Relaxed structures from a DFT study of interstitial Al in IrAl (Pm-3m)

They can include metastable forms and reference structures, such as a clean host or a free molecule. Learned potentials proposed many of the starting structures, and made any amorphous part.

A periodic cell (54 Al and 54 Ir atoms), relaxed in r2SCAN:
108
Lattice="8.9808 8.9808 0 8.9808 0 8.9808 8.9808 -8.9808 0" pbc="T T T"
Ir 5.987 -5.987 0
Ir 8.981 -5.987 0
Ir 2.994 -2.994 0
Ir 5.987 -2.994 0
Ir 8.981 -2.994 0
Ir 11.974 -2.994 0
Ir 0 0 0
Ir 2.994 0 0
Ir 5.987 0 0
Ir 8.981 0 0
Ir 11.974 0 0
Ir 14.968 0 0
Ir 2.994 2.994 0
Ir 5.987 2.994 0
Ir 8.981 2.994 0
Ir 11.974 2.994 0
Ir 5.987 5.987 0
Ir 8.981 5.987 0
Al 10.478 -7.484 1.497
Al 7.484 -4.49 1.497
Al 10.478 -4.49 1.497
Al 13.471 -4.49 1.497
Al 4.49 -1.497 1.497
Al 7.484 -1.497 1.497
Al 10.478 -1.497 1.497
Al 13.471 -1.497 1.497
Al 16.465 -1.497 1.497
Al 4.49 1.497 1.497
Al 7.484 1.497 1.497
Al 10.478 1.497 1.497
Al 13.471 1.497 1.497
Al 16.465 1.497 1.497
Al 7.484 4.49 1.497
Al 10.478 4.49 1.497
Al 13.471 4.49 1.497
Al 10.478 7.484 1.497
Ir 8.981 -5.987 2.994
Ir 11.974 -5.987 2.994
Ir 5.987 -2.994 2.994
Ir 8.981 -2.994 2.994
Ir 11.974 -2.994 2.994
Ir 14.968 -2.994 2.994
Ir 2.994 0 2.994
Ir 5.987 0 2.994
Ir 8.981 0 2.994
Ir 11.974 0 2.994
Ir 14.968 0 2.994
Ir 17.962 0 2.994
Ir 5.987 2.994 2.994
Ir 8.981 2.994 2.994
Ir 11.974 2.994 2.994
Ir 14.968 2.994 2.994
Ir 8.981 5.987 2.994
Ir 11.974 5.987 2.994
Al 13.471 -7.484 4.49
Al 10.478 -4.49 4.49
Al 13.471 -4.49 4.49
Al 16.465 -4.49 4.49
Al 7.484 -1.497 4.49
Al 10.478 -1.497 4.49
Al 13.471 -1.497 4.49
Al 16.465 -1.497 4.49
Al 19.458 -1.497 4.49
Al 7.484 1.497 4.49
Al 10.478 1.497 4.49
Al 13.471 1.497 4.49
Al 16.465 1.497 4.49
Al 19.458 1.497 4.49
Al 10.478 4.49 4.49
Al 13.471 4.49 4.49
Al 16.465 4.49 4.49
Al 13.471 7.484 4.49
Ir 11.974 -5.987 5.987
Ir 14.968 -5.987 5.987
Ir 8.981 -2.994 5.987
Ir 11.974 -2.994 5.987
Ir 14.968 -2.994 5.987
Ir 17.962 -2.994 5.987
Ir 5.987 0 5.987
Ir 8.981 0 5.987
Ir 11.974 0 5.987
Ir 14.968 0 5.987
Ir 17.962 0 5.987
Ir 20.955 0 5.987
Ir 8.981 2.994 5.987
Ir 11.974 2.994 5.987
Ir 14.968 2.994 5.987
Ir 17.962 2.994 5.987
Ir 11.974 5.987 5.987
Ir 14.968 5.987 5.987
Al 16.465 -7.484 7.484
Al 13.471 -4.49 7.484
Al 16.465 -4.49 7.484
Al 19.458 -4.49 7.484
Al 10.478 -1.497 7.484
Al 13.471 -1.497 7.484
Al 16.465 -1.497 7.484
Al 19.458 -1.497 7.484
Al 22.452 -1.497 7.484
Al 10.478 1.497 7.484
Al 13.471 1.497 7.484
Al 16.465 1.497 7.484
Al 19.458 1.497 7.484
Al 22.452 1.497 7.484
Al 13.471 4.49 7.484
Al 16.465 4.49 7.484
Al 19.458 4.49 7.484
Al 16.465 7.484 7.484

A periodic cell (55 Al and 54 Ir atoms), relaxed in r2SCAN:
109
Lattice="8.9808 8.9808 0 8.9808 0 8.9808 8.9808 -8.9808 0" pbc="T T T"
Ir 6.006 -5.995 -0.001
Ir 9.083 -5.949 -0.001
Ir 2.989 -2.977 -0.001
Ir 5.992 -2.992 -0.001
Ir 8.983 -2.972 -0.001
Ir 11.972 -2.986 -0.001
Ir 6.011 0 -0.001
Ir 8.968 -0.015 -0.001
Ir 11.897 -0.01 -0.001
Ir 14.729 0.037 -0.001
Ir 3.034 0.099 -0.001
Ir 8.974 2.914 -0.001
Ir 3.033 3.031 -0.001
Ir 5.997 2.988 -0.001
Ir 11.974 2.991 -0.001
Ir 9.021 5.746 -0.001
Ir 6 5.998 -0.001
Ir 8.175 8.172 0
Al 16.474 1.404 1.428
Al 10.387 7.491 1.427
Al 7.5 -4.499 1.467
Al 10.498 -4.454 1.508
Al 13.494 -4.47 1.48
Al 4.484 -1.484 1.467
Al 7.489 -1.494 1.48
Al 10.468 -1.495 1.498
Al 13.44 -1.503 1.51
Al 4.529 1.515 1.508
Al 7.489 1.484 1.498
Al 10.463 1.48 1.488
Al 13.436 1.5 1.5
Al 7.48 4.456 1.51
Al 10.483 4.453 1.5
Al 13.475 4.491 1.473
Al 10.69 -7.274 1.811
Al 16.312 -1.653 1.878
Ir 5.995 -2.989 2.949
Ir 8.969 -5.96 3
Ir 8.982 -2.992 2.979
Ir 11.968 -2.976 3.016
Ir 3.023 -0.014 3
Ir 5.991 -0.001 2.979
Ir 8.974 -0.01 2.978
Ir 11.959 -0.003 3.003
Ir 14.926 0.016 3.035
Ir 18.004 0.04 2.994
Ir 6.008 2.985 3.016
Ir 8.981 2.975 3.003
Ir 11.969 2.986 2.96
Ir 14.979 2.98 2.962
Ir 8.999 5.943 3.035
Ir 11.963 5.995 2.962
Ir 12.073 -5.891 3.092
Ir 14.895 -3.069 3.092
Al 7.495 -1.489 4.44
Al 13.48 4.497 4.376
Al 13.475 -7.484 4.496
Al 10.48 -4.489 4.496
Al 16.464 -4.5 4.52
Al 10.469 -1.491 4.5
Al 13.464 -1.5 4.52
Al 16.475 -1.489 4.54
Al 19.45 -1.491 4.48
Al 7.492 1.486 4.5
Al 10.478 1.495 4.455
Al 13.475 1.496 4.483
Al 16.473 1.486 4.48
Al 19.459 1.495 4.524
Al 10.48 4.492 4.483
Al 16.464 4.481 4.46
Al 13.464 7.481 4.46
Al 13.48 -4.484 4.604
Ir 14.926 -8.965 5.945
Ir 8.999 -3.038 5.945
Ir 12.074 3.091 5.887
Ir 14.895 5.912 5.888
Ir 14.978 -6.001 6.018
Ir 17.95 -5.96 5.979
Ir 11.963 -2.986 6.018
Ir 14.975 -2.989 6.031
Ir 17.963 -2.992 6
Ir 9.024 0.041 5.987
Ir 12.004 -0.014 5.979
Ir 14.972 -0.001 6
Ir 17.954 -0.01 6.001
Ir 20.939 -0.003 5.977
Ir 14.989 2.985 5.963
Ir 17.961 2.975 5.977
Ir 20.95 2.986 6.02
Ir 11.968 6.005 5.963
Al 16.312 7.329 7.102
Al 10.691 1.708 7.168
Al 13.475 -4.489 7.507
Al 16.48 -4.499 7.513
Al 19.479 -4.454 7.472
Al 13.465 -1.484 7.513
Al 16.47 -1.494 7.5
Al 19.449 -1.495 7.482
Al 22.42 -1.503 7.47
Al 13.51 1.515 7.472
Al 16.469 1.484 7.482
Al 19.444 1.48 7.492
Al 22.417 1.5 7.48
Al 13.495 4.511 7.5
Al 16.461 4.456 7.47
Al 19.464 4.453 7.48
Al 16.474 -7.577 7.552
Al 10.387 -1.49 7.552
Al 9.685 0.702 8.979

A periodic cell (55 Al and 54 Ir atoms), relaxed in r2SCAN:
109
Lattice="8.9808 8.9808 0 8.9808 0 8.9808 8.9808 -8.9808 0" pbc="T T T"
Ir 2.986 -2.982 -0.001
Ir 9.029 2.991 0.003
Ir 11.924 2.991 0.003
Ir 8.987 5.999 -0.001
Ir 9.005 -8.89 0.089
Ir 2.968 0.091 0.089
Al 10.476 -6.704 0.716
Al 7.425 -4.473 1.515
Al 13.528 -4.473 1.515
Al 10.477 -4.359 1.471
Al 4.547 -1.513 1.477
Al 7.51 -1.498 1.494
Al 10.477 -1.495 1.472
Al 13.444 -1.498 1.494
Al 16.406 -1.513 1.477
Al 4.586 1.497 1.496
Al 7.537 1.497 1.496
Al 10.477 1.497 1.496
Al 13.417 1.497 1.496
Al 16.368 1.498 1.496
Al 7.509 4.493 1.498
Al 10.477 4.49 1.52
Al 13.444 4.493 1.498
Al 10.477 7.354 1.521
Al 19.458 0.718 2.276
Ir 9.005 -6.077 2.903
Ir 11.949 -6.076 2.903
Ir 6.017 -3.005 2.999
Ir 8.987 -3.004 2.993
Ir 11.967 -3.004 2.993
Ir 14.937 -3.005 2.999
Ir 17.925 -3.015 3.011
Ir 6.15 -0.003 2.996
Ir 9.029 0.004 2.989
Ir 11.924 0.004 2.989
Ir 14.804 -0.003 2.996
Ir 6.013 2.996 2.994
Ir 8.985 3.002 3.001
Ir 11.968 3.002 3.001
Ir 14.941 2.996 2.994
Ir 12.009 5.966 3.011
Ir 3.385 -0.121 3.116
Ir 17.568 -0.122 3.115
Al 10.477 -4.533 4.446
Al 19.457 -1.4 4.393
Al 13.528 -7.464 4.507
Al 13.43 -4.521 4.458
Al 16.445 -4.486 4.494
Al 7.531 -1.492 4.485
Al 10.477 -1.496 4.489
Al 13.422 -1.492 4.485
Al 7.51 1.499 4.492
Al 10.477 1.521 4.489
Al 13.444 1.5 4.492
Al 16.406 1.516 4.507
Al 10.477 4.501 4.499
Al 13.489 4.495 4.494
Al 16.504 4.459 4.458
Al 16.368 -1.582 4.576
Al 19.458 1.472 4.621
Al 13.566 7.398 4.576
Ir 11.967 -5.986 5.976
Ir 14.937 -5.981 5.975
Ir 17.925 -5.968 5.964
Ir 9.002 -2.993 5.987
Ir 11.951 -2.993 5.987
Ir 14.893 -2.993 5.986
Ir 17.972 -2.993 5.986
Ir 20.943 -2.993 5.987
Ir 6.017 -0.005 5.998
Ir 8.987 0.001 5.997
Ir 11.967 0.001 5.997
Ir 14.936 -0.005 5.998
Ir 17.925 -0.018 6.009
Ir 20.99 -0.018 6.009
Ir 12.009 3.012 5.964
Ir 14.998 3 5.975
Ir 17.968 2.994 5.976
Ir 15.041 5.988 5.987
Al 16.368 -4.403 7.397
Al 10.477 1.522 7.352
Al 13.566 4.577 7.397
Al 16.406 -7.503 7.466
Al 13.422 -4.494 7.488
Al 10.477 -1.453 7.527
Al 13.43 -1.465 7.515
Al 16.445 -1.5 7.479
Al 19.457 -1.506 7.474
Al 22.47 -1.5 7.479
Al 13.528 1.479 7.466
Al 16.49 1.495 7.481
Al 19.458 1.474 7.484
Al 22.425 1.495 7.481
Al 16.512 4.486 7.488
Al 19.457 4.491 7.484
Al 16.504 7.516 7.515
Al 19.458 -4.586 7.58
Ir 17.568 -5.864 8.857
Ir 12.366 3.117 8.858
Ir 14.936 -2.981 8.974
Ir 17.925 -2.971 8.962
Ir 20.99 -2.971 8.962
Ir 14.993 -0.001 8.979
Ir 17.966 -0.007 8.972
Ir 20.949 -0.007 8.972
Ir 23.922 -0.001 8.979
Ir 15.13 2.998 8.976
Ir 23.785 2.998 8.977
Ir 14.998 6 8.974
